Relaxed structures: Sr2AlO3H

In Sr2AlO3H, one Al atom in 9 was replaced by Ga or Cd. All runs used one cell of 63 atoms, in which the atoms and the lattice relaxed.

Ga substituting for Al in Sr2AlO3H (I4mm), 1 in 9, relaxed in r2SCAN:
{"group": "I4mm", "cell": {"a": 11.294, "c": 12.845}, "sites": [["Al", "8c", 0.1664, 0.1664, 0.546], ["Al", "8d", 0, 0.3352, 0.0457], ["Ga", "2a", 0, 0, 0.0434], ["H", "2a", 0, 0, 0.8601], ["H", "8c", 0.1667, 0.1667, 0.3597], ["H", "8d", 0, 0.335, 0.8598], ["O", "2a", 0, 0, 0.1939], ["O", "4b", 0, 0.5, 0.0238], ["O", "8c", 0.1667, 0.1667, 0.6903], ["O", "8d", 0, 0.1662, 0.5244], ["O", "8d", 0, 0.1712, 0.0218], ["O", "8d", 0, 0.3338, 0.1898], ["O", "16e", 0.1658, 0.3327, 0.5242], ["Sr", "2a", 0, 0, 0.3931], ["Sr", "2a", 0, 0, 0.6668], ["Sr", "8c", 0.1669, 0.1669, 0.1657], ["Sr", "8c", 0.1677, 0.1677, 0.8919], ["Sr", "8d", 0, 0.3328, 0.392], ["Sr", "8d", 0, 0.3329, 0.6668]]}

Ga substituting for Al in Sr2AlO3H (I4mm), 1 in 9, relaxed in PBEsol:
{"group": "I4mm", "cell": {"a": 11.279, "c": 12.679}, "sites": [["Al", "8c", 0.1664, 0.1664, 0.5443], ["Al", "8d", 0, 0.3353, 0.0442], ["Ga", "2a", 0, 0, 0.042], ["H", "2a", 0, 0, 0.8619], ["H", "8c", 0.1667, 0.1667, 0.3623], ["H", "8d", 0, 0.3352, 0.8622], ["O", "2a", 0, 0, 0.195], ["O", "4b", 0, 0.5, 0.0233], ["O", "8c", 0.1668, 0.1668, 0.6913], ["O", "8d", 0, 0.1663, 0.5238], ["O", "8d", 0, 0.1712, 0.0212], ["O", "8d", 0, 0.3337, 0.1909], ["O", "16e", 0.1659, 0.3328, 0.5236], ["Sr", "2a", 0, 0, 0.3926], ["Sr", "2a", 0, 0, 0.6664], ["Sr", "8c", 0.1669, 0.1669, 0.1655], ["Sr", "8c", 0.1676, 0.1676, 0.8914], ["Sr", "8d", 0, 0.3329, 0.6665], ["Sr", "8d", 0, 0.3329, 0.3915]]}

Cd substituting for Al in Sr2AlO3H (I4mm), 1 in 9, relaxed in r2SCAN:
{"group": "I4mm", "cell": {"a": 11.38, "c": 12.96}, "sites": [["Al", "8c", 0.1652, 0.1652, 0.5505], ["Al", "8d", 0, 0.3408, 0.0475], ["Cd", "2a", 0, 0, 0.0272], ["H", "2a", 0, 0, 0.8571], ["H", "8c", 0.1667, 0.1667, 0.3567], ["H", "8d", 0, 0.3445, 0.8565], ["O", "2a", 0, 0, 0.2045], ["O", "4b", 0, 0.5, 0.0239], ["O", "8c", 0.1659, 0.1659, 0.6927], ["O", "8d", 0, 0.1637, 0.5272], ["O", "8d", 0, 0.189, 0.0142], ["O", "8d", 0, 0.3356, 0.1894], ["O", "16e", 0.1615, 0.3288, 0.5264], ["Sr", "2a", 0, 0, 0.3933], ["Sr", "2a", 0, 0, 0.6706], ["Sr", "8c", 0.1636, 0.1636, 0.1634], ["Sr", "8c", 0.1716, 0.1716, 0.8921], ["Sr", "8d", 0, 0.3312, 0.391], ["Sr", "8d", 0, 0.332, 0.6694]]}

Cd substituting for Al in Sr2AlO3H (I4mm), 1 in 9, relaxed in PBEsol:
{"group": "I4mm", "cell": {"a": 11.358, "c": 12.788}, "sites": [["Al", "8c", 0.1655, 0.1655, 0.5486], ["Al", "8d", 0, 0.3405, 0.0462], ["Cd", "2a", 0, 0, 0.0266], ["H", "2a", 0, 0, 0.857], ["H", "8c", 0.1666, 0.1666, 0.3598], ["H", "8d", 0, 0.3448, 0.8588], ["O", "2a", 0, 0, 0.2052], ["O", "4b", 0, 0.5, 0.0237], ["O", "8c", 0.1662, 0.1662, 0.6935], ["O", "8d", 0, 0.1642, 0.5265], ["O", "8d", 0, 0.1879, 0.0137], ["O", "8d", 0, 0.3353, 0.1908], ["O", "16e", 0.1619, 0.3295, 0.5257], ["Sr", "2a", 0, 0, 0.3934], ["Sr", "2a", 0, 0, 0.6696], ["Sr", "8c", 0.1636, 0.1636, 0.1635], ["Sr", "8c", 0.1713, 0.1713, 0.8914], ["Sr", "8d", 0, 0.3315, 0.3904], ["Sr", "8d", 0, 0.332, 0.6691]]}
